Relaxed structures from a DFT study of Na on Al's site in ScAl7N8 (Cm)

They can include metastable forms and reference structures, such as a clean host or a free molecule. Learned potentials proposed many of the starting structures, and made any amorphous part.

A periodic cell (27 Al, 32 N, 1 Na and 4 Sc atoms, charge +1, atomic moments summing to 0.7 μB), relaxed in r2SCAN:
64
Lattice="-5.0116 6.3218 5.4805 5.0116 6.3218 -5.4805 -5.0257 6.3218 -5.484" pbc="T T T"
Al 0.012 10.958 -8.182
N -0.628 9.376 -7.43
Al -2.747 15.722 -7.412
Al -2.497 9.44 -7.335
Al -2.469 12.55 -7.278
N -0.649 12.287 -7.107
N -3.03 9.484 -5.45
N 2.059 9.506 -5.461
Sc -0.022 9.563 -5.505
Al -4.955 9.67 -5.457
N -2.943 15.798 -5.506
N -3.036 6.349 -5.447
N 2.066 6.342 -5.432
N -2.938 12.643 -5.425
Al 0.005 12.586 -5.406
Al -4.939 15.857 -5.428
Sc -5.139 6.513 -5.323
N -0.465 7.8 -4.611
Al -2.355 7.894 -4.568
N -5.595 11.161 -4.599
Al -2.449 11.087 -4.503
Al -2.437 14.199 -4.52
N -5.626 14.388 -4.499
N -5.576 17.361 -4.505
Al 2.3 7.951 -4.421
N -0.593 11.159 -4.358
N -5.849 8.586 -3.96
Al -4.959 11.1 -2.89
Al 0.061 4.663 -2.776
N 1.938 4.671 -2.753
N -3.07 4.688 -2.735
Al -0.195 7.835 -2.744
N 1.763 7.78 -2.657
N -2.525 7.903 -2.729
N -5.869 9.311 -2.723
N -3.083 11.032 -2.689
Al -4.989 14.183 -2.748
N -3.067 14.205 -2.718
Al 0.057 11.112 -2.647
Na -4.606 7.566 -2.504
N -0.563 6.175 -1.962
Al -2.442 3.129 -1.81
N -0.523 3.102 -1.771
Al -2.399 6.243 -1.832
Al -2.335 9.492 -1.809
N -0.427 9.524 -1.757
N -5.545 12.547 -1.824
Al -7.481 12.626 -1.802
Al -2.479 12.638 -1.82
N -0.584 12.672 -1.814
Sc -5.129 9.444 -0.202
Sc 0.057 6.461 -0.076
N -3.05 6.335 -0.012
N -3.039 9.487 -0.042
Al -4.919 12.598 -0.007
Al -2.457 4.787 0.927
Al -2.493 7.925 0.923
Al -2.465 11.014 0.941
Al -7.481 11.087 0.937
N -5.572 11.075 0.912
N -5.555 7.856 0.976
N -3.058 4.76 2.751
Al -4.951 7.877 2.762
N -3.062 7.855 2.754

A periodic cell (27 Al, 32 N, 1 Na and 4 Sc atoms, charge +3, atomic moments summing to 0.7 μB), relaxed in r2SCAN:
64
Lattice="-5.0116 6.3218 5.4805 5.0116 6.3218 -5.4805 -5.0257 6.3218 -5.484" pbc="T T T"
Al -0.01 11.104 -8.186
N -0.615 9.468 -7.507
Al -2.473 9.492 -7.414
Al -2.488 12.584 -7.249
N -0.621 12.556 -7.19
Al -3.421 15.792 -7.232
Al -4.743 9.572 -5.472
N -2.782 9.587 -5.527
Sc -0.212 9.621 -5.55
N 1.944 9.445 -5.431
N -3.069 12.66 -5.428
N -3.104 15.774 -5.416
Sc -4.945 6.417 -5.322
Al -5.072 15.82 -5.265
Al -2.456 7.884 -4.652
N -0.429 7.784 -4.554
Al 1.646 7.848 -4.564
Al -2.396 11.173 -4.534
Al -2.495 14.202 -4.506
N -5.647 14.272 -4.476
N -5.656 17.368 -4.477
N -5.614 10.855 -4.413
N -0.564 11.26 -4.413
N -4.562 8.123 -4.224
Na -6.25 8.53 -2.976
N -4.164 8.476 -2.958
Al -4.751 11.3 -2.89
Al -0.001 4.694 -2.756
N -3.106 4.707 -2.725
N 1.884 4.746 -2.73
Al -0.161 7.792 -2.702
N 1.758 7.838 -2.671
N -2.827 8.016 -2.723
N -2.945 11.104 -2.684
Al -0.002 11.245 -2.699
Al -4.962 14.241 -2.738
N -3.063 14.239 -2.692
N -0.729 6.245 -1.968
Al -7.466 12.603 -1.855
N -5.547 12.587 -1.865
Al -2.465 3.154 -1.757
Al -2.592 6.264 -1.817
N -0.383 9.514 -1.757
Al -2.452 12.721 -1.758
N -0.583 12.736 -1.79
N -0.516 3.157 -1.715
Al -2.305 9.588 -1.742
Sc -5.044 9.369 -0.18
Al -4.976 6.349 0.021
N -3.016 6.289 0.04
Sc -0.117 6.289 -0.024
N -2.975 9.474 -0.003
Al -5.101 12.496 -0.032
N -7.853 12.578 -0.022
N -3.133 12.592 0.008
N -5.595 10.98 0.928
Al -2.519 4.664 0.976
N -5.587 7.87 0.997
Al -2.501 7.89 0.963
Al -7.482 11.014 0.961
Al -2.522 11.068 0.964
N -3.1 4.713 2.786
Al -4.973 7.931 2.786
N -3.076 7.87 2.77

A periodic cell (27 Al, 32 N, 1 Na and 4 Sc atoms, charge +4), relaxed in r2SCAN:
64
Lattice="-5.0116 6.3218 5.4805 5.0116 6.3218 -5.4805 -5.0257 6.3218 -5.484" pbc="T T T"
Al 0.022 11.074 -8.02
N -0.624 9.471 -7.354
Al -2.479 9.43 -7.282
Al -2.422 12.666 -7.275
Al -2.514 15.746 -7.33
N -0.532 12.648 -7.245
Sc 4.775 6.378 -5.475
Na 0.517 6.517 -5.543
N 2.122 9.427 -5.453
N -3.045 9.476 -5.462
N -2.999 12.627 -5.479
N -3.041 15.732 -5.469
Al -4.947 9.492 -5.383
Sc 0.025 9.476 -5.398
Sc -5.065 12.654 -5.419
Al -2.446 14.16 -4.564
Al 2.696 7.948 -4.461
Al -2.478 11.078 -4.541
N -0.621 11.193 -4.506
N -5.658 14.339 -4.487
N -0.649 7.935 -4.391
N -5.459 8.046 -4.395
Al -2.435 7.982 -4.43
N -5.601 10.977 -4.43
N -5.244 17.23 -4.422
Al -4.859 14.555 -2.896
Al -0.007 10.979 -2.787
N 2.022 4.735 -2.739
N -3.062 7.892 -2.656
Al 0.042 7.872 -2.734
N 1.961 7.856 -2.718
Al -4.968 10.893 -2.718
N -3.086 11.076 -2.68
N -3.052 14.193 -2.698
N -3.073 4.692 -2.623
Al -4.932 7.885 -2.633
Al 0.228 4.744 -2.359
Al -7.979 12.621 -2.037
N -0.366 12.659 -2.029
N -0.588 6.274 -1.937
Al -2.311 12.614 -1.886
Al -2.402 3.144 -1.761
N -0.5 3.163 -1.802
Al -2.477 6.307 -1.81
N -5.618 9.417 -1.821
Al -2.466 9.479 -1.778
N -0.56 9.467 -1.795
N -6.116 12.194 -1.569
N -6.493 11.937 -0.365
Al 0.028 9.39 -0.057
N -3.006 6.32 0.043
N -3.022 9.564 0.042
N -7.771 12.465 -0.041
N -2.356 12.612 0.024
Al -4.963 6.353 0.059
Sc -5.152 9.692 0.092
Al -2.458 4.695 0.935
N -5.587 7.922 0.933
Al -2.522 7.952 0.919
Al -8.26 10.923 1.042
Al -2.27 11.001 0.978
N -3.137 4.625 2.697
Al -4.969 7.973 2.679
N -3.099 7.955 2.71

A periodic cell (55 Al, 64 N, 1 Na and 8 Sc atoms, charge -2), relaxed in r2SCAN:
128
Lattice="-10.0372 -6.3218 -0.0035 10.0372 -6.3218 0.0035 0.0141 -6.3218 10.9645" pbc="T T T"
N -2.935 -9.483 0.009
Al 0.035 -9.497 0.03
N 1.957 -9.481 0
Sc 5.006 -9.479 0.012
N -2.624 -6.322 0.016
Sc -0.165 -6.322 0.004
N 1.992 -6.322 0.004
Al 5.029 -6.322 0.04
N 6.986 -6.322 0.023
N -2.935 -3.161 0.009
N 1.957 -3.164 0.001
Sc 5.006 -3.164 0.012
Al 0.035 -3.147 0.03
Al -2.472 -11.051 0.945
Al 2.521 -7.884 0.937
Al 7.566 -7.914 0.949
Al 2.522 -4.76 0.937
Al 2.564 -11.058 0.959
N -0.589 -10.99 0.992
N -0.534 -8.048 1.029
Al -7.473 -7.908 0.956
Al -2.421 -7.923 0.956
N 4.41 -7.788 0.998
N 4.411 -4.855 0.998
Al -2.42 -4.721 0.956
N -0.533 -4.596 1.029
N -0.589 -1.653 0.991
N -5.68 -8.037 1.121
N -5.68 -4.605 1.122
Al -5.007 -11.072 2.75
N -3.088 -11.074 2.759
Al 0.017 -11.05 2.756
N 1.906 -11.054 2.778
Al -10.02 -7.915 2.752
N -8.131 -7.912 2.775
Al -4.988 -7.904 2.762
N -3.067 -7.885 2.769
Al 0.054 -7.932 2.766
N 1.956 -7.922 2.776
Al 5.03 -7.893 2.754
N 6.949 -7.891 2.763
N -3.067 -4.759 2.769
Al -4.988 -4.739 2.762
Al 0.054 -4.712 2.766
N 1.956 -4.722 2.777
Al 2.509 -12.644 3.637
Al -2.514 -9.48 3.645
N -0.634 -9.488 3.558
Al 7.523 -9.486 3.648
N -5.643 -6.322 3.556
N 4.404 -6.322 3.567
N -0.634 -3.155 3.558
Al -2.461 -12.644 3.663
N -0.548 -12.644 3.669
Al -7.443 -9.469 3.658
N -5.53 -9.49 3.705
Al 2.594 -9.497 3.662
N 4.507 -9.476 3.708
Al -2.429 -6.322 3.659
N -0.507 -6.322 3.672
Al 2.523 -6.322 3.651
Sc -5.039 -12.643 5.513
N -2.959 -12.644 5.489
Al 0.034 -12.644 5.507
N 1.985 -12.644 5.501
N -7.975 -9.475 5.481
Al -4.973 -9.466 5.51
N -3.019 -9.476 5.505
Sc -0.003 -9.478 5.483
N 2.062 -9.49 5.485
Al 5.065 -9.499 5.514
N 7.018 -9.49 5.509
Sc 10.035 -9.487 5.487
Sc -5.013 -6.322 5.477
N -2.941 -6.322 5.486
Al 0.044 -6.322 5.521
N 1.998 -6.322 5.509
Al -2.464 -14.211 6.432
Al 2.56 -14.236 6.429
Al -2.464 -11.076 6.432
Al 2.56 -11.051 6.429
Al 7.574 -11.08 6.44
Al -7.473 -11.038 6.433
N -5.599 -10.926 6.429
N 4.438 -8.039 6.432
Al -2.464 -7.885 6.437
Al 2.564 -7.928 6.437
N -0.58 -14.135 6.459
N -0.579 -11.152 6.459
N 4.443 -10.983 6.476
N -5.594 -7.982 6.473
N -0.585 -7.804 6.476
N -0.585 -4.839 6.475
N -3.068 -14.242 8.235
Al 0.051 -14.213 8.218
N 1.951 -14.217 8.232
N -8.123 -11.065 8.227
Al -4.997 -11.05 8.193
Al 0.051 -11.075 8.219
N 1.951 -11.071 8.232
N 6.955 -11.051 8.249
N -3.068 -11.046 8.235
Al 5.039 -11.043 8.244
Al -4.999 -7.922 8.24
N -3.082 -7.915 8.245
Al 0.027 -7.886 8.236
N 1.914 -7.901 8.23
Al 5.041 -7.915 8.196
Al 0.027 -4.758 8.235
N -5.61 -12.644 8.833
N -0.572 -12.644 8.964
N -5.649 -9.489 9.011
N 4.388 -9.476 9.014
N -0.632 -6.322 9.035
Al -2.439 -15.797 9.149
N -0.525 -15.802 9.142
Al 2.513 -15.815 9.125
Al -7.422 -12.644 9.103
Al -2.46 -12.644 9.117
Al 7.524 -12.644 9.138
Al -2.439 -9.491 9.149
N -0.524 -9.486 9.143
Al 2.513 -9.473 9.125
Al 2.55 -12.644 9.161
N 4.482 -12.644 9.155
Sc -9.99 -12.644 10.956
N -7.925 -12.644 10.956
Na -4.923 -12.642 10.954

A periodic cell (56 Al, 64 N and 8 Sc atoms), relaxed in r2SCAN:
128
Lattice="-10.0372 -6.3218 -0.0035 10.0372 -6.3218 0.0035 0.0141 -6.3218 10.9645" pbc="T T T"
N -2.952 -9.483 -0.001
Al 0.034 -9.483 0.03
N 1.987 -9.483 0.017
N -7.971 -6.322 -0.003
Al -4.985 -6.322 0.028
N -3.031 -6.322 0.016
N 2.067 -6.322 0.001
Al 5.052 -6.322 0.032
N 7.006 -6.322 0.019
N -2.952 -3.161 -0.001
Al 0.034 -3.161 0.03
N 1.987 -3.161 0.017
Al 2.554 -11.078 0.947
Al -2.465 -11.048 0.945
Al -7.484 -7.887 0.943
Al -2.465 -7.917 0.945
Al 2.553 -7.887 0.946
Al 7.572 -7.917 0.948
Al 2.554 -4.756 0.947
Al -2.465 -4.727 0.945
N -0.582 -10.97 0.989
N -0.581 -7.995 0.989
N -5.6 -7.809 0.988
N 4.437 -7.809 0.991
N -5.6 -4.835 0.987
N 4.437 -4.835 0.991
N -0.582 -4.648 0.989
N -0.581 -1.674 0.989
Al -4.985 -11.081 2.747
Al 0.033 -11.045 2.749
Al -10.004 -7.92 2.745
Al -4.986 -7.884 2.747
Al 0.033 -7.92 2.749
Al -4.985 -4.759 2.747
Al 0.033 -4.723 2.749
N -3.077 -11.078 2.756
N 1.942 -11.049 2.758
N -8.095 -7.917 2.754
N -3.077 -7.888 2.756
N 1.942 -7.917 2.757
Al 5.052 -7.884 2.751
N 6.96 -7.888 2.759
N -3.077 -4.756 2.756
N 1.942 -4.727 2.758
N -0.625 -9.483 3.545
N -5.644 -6.322 3.543
N 4.394 -6.322 3.547
N -0.625 -3.161 3.545
Al 2.51 -12.644 3.642
Al -2.509 -9.483 3.64
Al 7.528 -9.483 3.644
Al 2.51 -6.322 3.642
Al -2.435 -12.644 3.657
N -0.517 -12.644 3.663
Al -7.453 -9.483 3.655
N -5.536 -9.483 3.662
Al 2.584 -9.483 3.659
N 4.501 -9.483 3.665
Al -2.435 -6.322 3.657
N -0.517 -6.322 3.663
N -2.945 -12.643 5.481
Al 0.041 -12.644 5.512
N 1.994 -12.644 5.499
Sc 5.02 -12.644 5.481
N -7.963 -9.483 5.479
Al -4.978 -9.483 5.51
N -3.024 -9.483 5.498
Sc 0.001 -9.483 5.479
N 2.074 -9.483 5.483
Al 5.059 -9.483 5.514
N 7.013 -9.483 5.501
Sc 10.039 -9.483 5.483
N -2.945 -6.322 5.481
Al 0.041 -6.322 5.512
N 1.994 -6.322 5.499
Sc 5.02 -6.322 5.481
Al -2.458 -14.209 6.427
Al 2.561 -14.239 6.429
Al -2.458 -11.078 6.427
Al 7.579 -11.078 6.431
Al -7.477 -11.048 6.425
Al 2.56 -11.048 6.429
Al -2.458 -7.887 6.427
Al 2.561 -7.917 6.429
N -0.575 -14.131 6.472
N -0.574 -11.156 6.471
N -5.593 -10.97 6.47
N 4.444 -10.97 6.473
N -5.593 -7.995 6.469
N 4.444 -7.996 6.473
N -0.575 -7.809 6.471
N -0.574 -4.835 6.471
Al -4.978 -14.242 8.229
N -3.07 -14.239 8.238
Al 0.04 -14.206 8.231
N 1.949 -14.21 8.24
Al -9.997 -11.081 8.228
N -8.088 -11.078 8.236
Al 0.04 -11.081 8.231
N 1.949 -11.078 8.24
Al -4.978 -11.045 8.23
N -3.07 -11.049 8.238
Al 5.059 -11.045 8.233
N 6.967 -11.049 8.242
Al -4.978 -7.92 8.229
N -3.07 -7.917 8.238
Al 0.04 -7.884 8.231
N 1.949 -7.888 8.24
N -0.618 -12.643 9.027
N -5.637 -9.483 9.025
N 4.401 -9.482 9.029
N -0.618 -6.322 9.027
Al -2.428 -15.805 9.139
N -0.51 -15.804 9.146
Al 2.517 -15.805 9.124
Al -7.446 -12.644 9.138
N -5.529 -12.644 9.144
Al -2.502 -12.644 9.122
Al 2.591 -12.644 9.141
N 4.508 -12.644 9.148
Al 7.535 -12.644 9.126
Al -2.428 -9.483 9.139
N -0.51 -9.483 9.146
Al 2.517 -9.483 9.124
Sc 5.027 -15.805 10.963
Sc 0.009 -12.644 10.961
Sc 10.046 -12.644 10.965
Sc 5.027 -9.483 10.963

A periodic cell (55 Al, 64 N, 1 Na and 8 Sc atoms, charge +2, atomic moments summing to 1.3 μB), relaxed in r2SCAN:
128
Lattice="-10.0372 -6.3218 -0.0035 10.0372 -6.3218 0.0035 0.0141 -6.3218 10.9645" pbc="T T T"
Al 0.035 -9.493 0.025
N -3.06 -9.426 0.036
N -2.489 -6.321 0.006
Sc -0.12 -6.32 0.006
N 2.044 -6.318 0.022
Al 5.052 -6.318 0.012
N 7.023 -6.32 0.024
N -3.074 -3.22 0.034
Al 0.046 -3.14 0.032
N 2.057 -9.538 0.05
Sc -5.144 -9.299 0.1
Sc -5.155 -3.339 0.1
N 2.062 -3.096 0.054
N 4.457 -7.868 0.942
N 4.459 -4.771 0.944
Al 2.18 -11.159 0.962
Al -2.518 -11.014 0.951
N -0.594 -10.958 1.004
N -0.487 -8.056 1.03
Al 7.508 -7.953 0.955
Al -2.355 -7.915 0.959
Al 2.541 -7.871 0.953
Al -7.774 -7.792 0.961
Al 2.543 -4.764 0.953
Al -2.355 -4.726 0.957
N -0.487 -4.584 1.028
N -0.62 -1.689 1.005
N -5.795 -7.046 1.215
N -5.789 -5.745 1.241
N -3.088 -7.869 2.748
Al 5.046 -7.891 2.733
N -3.089 -4.779 2.746
Al 5.049 -4.755 2.733
N -3.089 -11.07 2.762
Al -0.044 -11.053 2.79
N 1.895 -11.082 2.792
N -8.141 -7.885 2.784
Al 0.075 -7.934 2.776
N 1.974 -7.926 2.772
N 6.941 -7.897 2.768
Al 9.999 -7.916 2.784
Al 0.074 -4.71 2.775
N 1.973 -4.718 2.771
Al -4.937 -7.806 2.974
Al -4.932 -4.855 2.986
N 4.402 -6.323 3.519
N -0.644 -9.475 3.564
N 4.48 -9.535 3.594
N -5.555 -9.441 3.601
N -0.645 -3.17 3.563
Al -2.475 -12.646 3.678
N -0.56 -12.646 3.692
Al 2.458 -12.647 3.747
Al -7.476 -9.47 3.658
Al -2.516 -9.487 3.655
Al 2.561 -9.496 3.662
Al 7.522 -9.478 3.657
Al -2.396 -6.325 3.684
N -0.498 -6.322 3.66
Al 2.519 -6.321 3.652
N -5.673 -6.328 3.779
N -2.982 -12.643 5.494
N -7.973 -9.464 5.468
Al -4.987 -9.456 5.508
N -3.052 -9.474 5.493
Sc -0.005 -9.486 5.492
N 2.065 -9.5 5.471
Al 5.05 -9.51 5.51
N 6.984 -9.492 5.495
Sc 10.032 -9.478 5.493
N -2.94 -6.322 5.492
Al 0.035 -6.321 5.523
N 1.993 -6.321 5.499
Sc 4.979 -6.321 5.489
Al -0.004 -12.644 5.553
N 1.945 -12.643 5.565
Sc 5.043 -12.645 5.685
Al -2.486 -14.211 6.434
Al -2.484 -11.075 6.434
Al 7.573 -11.066 6.442
Al -7.496 -11.037 6.414
N -5.617 -10.922 6.402
N 4.421 -8.043 6.403
Al -2.464 -7.901 6.439
Al 2.541 -7.927 6.418
Al 2.543 -14.247 6.459
N -0.605 -14.147 6.485
N -0.603 -11.14 6.485
Al 2.543 -11.039 6.459
N 4.419 -10.936 6.536
N -5.619 -8.029 6.534
N -0.594 -7.814 6.463
N -0.594 -4.828 6.462
Al 0.067 -14.23 8.226
Al -5.013 -11.059 8.153
Al 0.067 -11.053 8.228
Al 10.033 -11.066 8.226
N -8.15 -11.041 8.21
Al -0.004 -7.899 8.222
N 1.888 -7.922 8.214
Al 5.024 -7.904 8.155
N -3.089 -14.212 8.253
N 1.967 -14.237 8.273
N -3.089 -11.074 8.253
N 1.968 -11.046 8.272
Al 5.04 -11.013 8.297
N 6.941 -11.028 8.252
Al -4.998 -7.95 8.295
N -3.097 -7.936 8.25
N -5.723 -12.642 8.766
Al -7.53 -12.642 9.046
N -0.491 -12.642 8.963
N -0.677 -6.321 8.967
Al 2.522 -15.835 9.121
Al -2.336 -12.643 9.065
Al 7.486 -12.643 9.1
N -5.615 -9.529 9.12
Al 2.525 -9.449 9.125
N 4.426 -9.434 9.122
Al -2.479 -15.777 9.164
N -0.544 -15.799 9.177
Al 2.563 -12.641 9.167
N 4.496 -12.642 9.157
Al -2.48 -9.508 9.166
N -0.543 -9.485 9.181
Na -4.539 -12.645 10.5
Sc 9.831 -12.652 10.919
N -8.149 -12.642 10.884

A periodic cell (55 Al, 64 N, 1 Na and 8 Sc atoms, charge +4), relaxed in r2SCAN:
128
Lattice="-10.0372 -6.3218 -0.0035 10.0372 -6.3218 0.0035 0.0141 -6.3218 10.9645" pbc="T T T"
Al 0.073 -9.462 0.005
N -3.089 -9.425 0.018
N -2.594 -6.319 0.02
Al 5.091 -6.298 0.011
N 7.184 -6.309 0.002
Sc -4.939 -3.145 0.01
N -2.82 -3.137 0.009
Sc -5.191 -9.339 0.073
Na -4.64 -6.413 0.709
Al -2.337 -7.933 0.924
Al 2.581 -7.874 0.924
Al 2.537 -4.808 0.93
N 4.468 -4.774 0.943
Al -2.504 -10.975 0.951
N -0.6 -10.914 0.989
Al 2.609 -10.922 1.017
N -0.499 -8.047 1.012
Al 7.624 -7.92 0.965
N 4.491 -7.769 0.971
Al -2.35 -4.716 0.958
N -0.487 -4.622 1.015
N -0.275 -1.663 0.975
Al 1.748 -1.693 0.989
N -5.651 -4.592 1.114
N -3.074 -11.071 2.749
N -3.068 -7.889 2.715
Al 0.09 -7.923 2.749
N 1.991 -7.921 2.745
Al 5.08 -7.873 2.738
N 7.02 -7.881 2.743
Al 5.07 -4.781 2.728
N -3.058 -4.744 2.743
N 1.922 -11.05 2.754
Al 0.026 -11.024 2.753
Al 5.078 -10.975 2.79
N -8.112 -7.919 2.792
Al 0.079 -4.721 2.758
N 1.983 -4.728 2.751
Al -0.016 -14.228 2.872
Al -4.823 -7.911 3.183
N -0.617 -9.469 3.543
N -5.626 -6.331 3.466
N 4.426 -6.313 3.543
Al 2.508 -12.632 3.62
Al -7.466 -9.496 3.649
N -5.547 -9.509 3.645
Al -2.468 -9.512 3.638
Al -2.397 -6.279 3.647
N -0.498 -6.323 3.641
Al 2.54 -6.329 3.629
N -0.629 -3.17 3.554
Al -2.439 -12.629 3.664
N -0.526 -12.615 3.668
Al 2.613 -9.469 3.658
Al 7.531 -9.481 3.661
N 4.53 -9.43 3.733
N -2.997 -6.314 5.445
Sc 0.005 -15.799 5.479
N -2.956 -12.64 5.479
Al 0.063 -12.633 5.51
N 2.036 -12.632 5.477
Sc 4.973 -12.574 5.501
N -7.949 -9.465 5.455
Al -4.981 -9.487 5.511
N -3.051 -9.491 5.476
Sc 0.025 -9.476 5.46
N 2.091 -9.487 5.464
N 7.007 -9.455 5.513
Al 0.035 -6.32 5.484
N 1.999 -6.32 5.487
Sc 5.023 -6.34 5.486
Al 5.072 -9.448 5.552
Al -2.446 -14.192 6.43
Al 2.571 -14.229 6.415
Al -2.431 -11.086 6.394
N -0.567 -11.143 6.44
Al 7.553 -11.062 6.403
Al -7.502 -11.03 6.369
Al 2.57 -11.036 6.421
N -5.565 -7.98 6.448
Al -2.487 -7.881 6.381
Al 2.552 -7.928 6.383
N -0.614 -7.805 6.416
N -0.61 -4.834 6.423
N -0.567 -14.123 6.454
N -5.617 -10.972 6.455
N 4.454 -10.927 6.515
N 4.424 -7.972 6.546
Al -4.864 -10.738 8.067
Al 0.068 -14.196 8.206
N 1.972 -14.21 8.217
Al 5.067 -14.195 8.228
N -3.074 -11.057 8.239
Al 0.076 -11.103 8.18
N 1.97 -11.089 8.218
N -8.16 -10.995 8.158
N 6.985 -11.036 8.24
Al 9.997 -10.998 8.167
Al 5.091 -8.066 8.24
N 1.875 -7.957 8.167
N -3.053 -7.92 8.22
Al -0.024 -7.938 8.151
N -3.098 -14.202 8.259
Al 5.079 -11.071 8.263
Al -7.871 -12.62 8.891
N -0.558 -12.638 8.956
N -5.636 -9.45 9.031
N -0.533 -6.313 8.953
N -0.55 -15.778 9.149
Al 2.52 -15.78 9.105
Al 2.584 -12.651 9.144
Al -2.418 -12.64 9.135
Al 7.56 -12.638 9.061
Al -2.399 -9.476 9.133
N -0.508 -9.507 9.091
Al 2.505 -9.524 9.085
N 4.411 -9.544 9.11
Al -2.466 -15.777 9.166
N 4.532 -12.645 9.156
N -6.033 -13.054 9.424
N -6.467 -13.318 10.586
N 1.997 -15.813 10.939
N -7.771 -12.774 10.877
Sc -0.091 -12.663 10.946
N 2.06 -12.659 10.949
Sc 9.805 -12.547 10.923
Al 0.004 -9.574 10.899
N 2.02 -9.523 10.943

A periodic cell (55 Al, 64 N, 1 Na and 8 Sc atoms, charge -1, atomic moments summing to 0.7 μB), relaxed in r2SCAN:
128
Lattice="-10.0372 -6.3218 -0.0035 10.0372 -6.3218 0.0035 0.0141 -6.3218 10.9645" pbc="T T T"
Sc -5.034 -9.469 0.003
N -2.951 -9.476 0.008
Al 0.043 -9.496 0.028
N 1.976 -9.487 0.006
N -2.618 -6.322 0.012
Sc -0.153 -6.322 0
N 2.005 -6.322 0.002
Al 5.036 -6.322 0.031
N 6.992 -6.322 0.02
Sc -5.035 -3.177 0.006
N -2.951 -3.167 0.008
N 1.976 -3.156 0.007
Al 0.042 -3.148 0.028
Al -2.472 -11.048 0.943
Al 2.525 -7.881 0.936
Al 7.565 -7.917 0.947
Al 2.524 -4.763 0.936
Al 2.518 -11.074 0.965
N -0.587 -10.985 0.988
N -0.524 -8.048 1.024
Al -7.524 -7.889 0.961
Al -2.404 -7.921 0.955
N 4.422 -7.806 0.984
N 4.422 -4.837 0.983
Al -2.405 -4.723 0.955
N -0.525 -4.596 1.025
N -0.586 -1.657 0.988
N -5.698 -7.97 1.141
N -5.696 -4.675 1.139
Al -4.996 -11.076 2.743
Al 5.041 -7.89 2.747
N -3.084 -11.073 2.755
N 1.902 -11.056 2.781
Al 0.009 -11.05 2.758
N -8.134 -7.908 2.777
Al -4.969 -7.882 2.8
N -3.064 -7.882 2.764
Al 0.06 -7.931 2.764
N 1.961 -7.922 2.772
N 6.953 -7.893 2.759
Al -4.971 -4.757 2.797
N -3.064 -4.761 2.765
Al 0.059 -4.713 2.765
N 1.961 -4.722 2.773
Al 0.009 -1.593 2.758
N 4.406 -6.322 3.549
Al -2.508 -9.48 3.643
N -0.631 -9.485 3.556
Al 7.529 -9.485 3.647
N -5.644 -6.32 3.581
Al 2.523 -6.322 3.647
N -0.63 -3.158 3.556
Al -2.458 -12.644 3.661
N -0.546 -12.643 3.671
Al 2.502 -12.643 3.651
Al -7.451 -9.47 3.658
N -5.533 -9.486 3.683
Al 2.587 -9.495 3.661
N 4.504 -9.478 3.688
Al -2.417 -6.321 3.662
N -0.5 -6.322 3.669
N -2.962 -12.644 5.485
Al 0.033 -12.644 5.511
N 1.985 -12.644 5.507
Sc 5.029 -12.643 5.506
N -7.972 -9.474 5.478
Al -4.968 -9.464 5.506
N -3.021 -9.476 5.5
Sc 0 -9.48 5.482
N 2.066 -9.491 5.481
Al 5.069 -9.501 5.509
N 7.017 -9.489 5.504
Sc 10.037 -9.486 5.486
N -2.94 -6.322 5.485
Al 0.047 -6.322 5.519
N 2.002 -6.322 5.505
Sc 4.997 -6.322 5.501
Al -2.461 -14.21 6.427
Al 2.56 -14.238 6.429
Al -2.461 -11.077 6.427
Al 7.578 -11.079 6.437
Al -7.477 -11.037 6.426
Al 2.56 -11.049 6.429
N -5.6 -10.929 6.421
N 4.438 -8.036 6.424
Al -2.459 -7.886 6.433
Al 2.561 -7.928 6.43
N -0.579 -14.136 6.46
N -0.579 -11.151 6.46
N 4.443 -10.975 6.48
N -5.594 -7.99 6.476
N -0.582 -7.806 6.472
N -0.582 -4.838 6.472
N -3.066 -14.239 8.234
Al 0.057 -14.214 8.216
N 1.958 -14.22 8.235
N -8.12 -11.063 8.223
Al 0.057 -11.074 8.216
N 1.958 -11.068 8.234
Al -4.986 -11.045 8.18
N -3.066 -11.049 8.234
Al 5.046 -11.043 8.244
N 6.958 -11.048 8.246
Al -4.991 -7.923 8.24
N -3.079 -7.918 8.243
Al 0.027 -7.888 8.231
N 1.917 -7.903 8.226
Al 5.051 -7.921 8.182
Al 0.027 -4.756 8.231
N -5.622 -12.645 8.813
N -0.559 -12.644 8.962
N -5.637 -9.494 9.021
N 4.399 -9.472 9.024
N -0.632 -6.322 9.024
Al -2.436 -15.796 9.146
N -0.52 -15.801 9.145
Al 2.517 -15.816 9.121
Al -7.441 -12.644 9.091
Al -2.441 -12.644 9.109
Al 7.525 -12.644 9.131
Al -2.436 -9.492 9.146
N -0.52 -9.486 9.145
Al 2.516 -9.473 9.121
Al 2.556 -12.644 9.157
N 4.488 -12.644 9.151
N -7.94 -12.643 10.945
Na -4.884 -12.644 10.898
Sc 0.02 -6.321 10.95
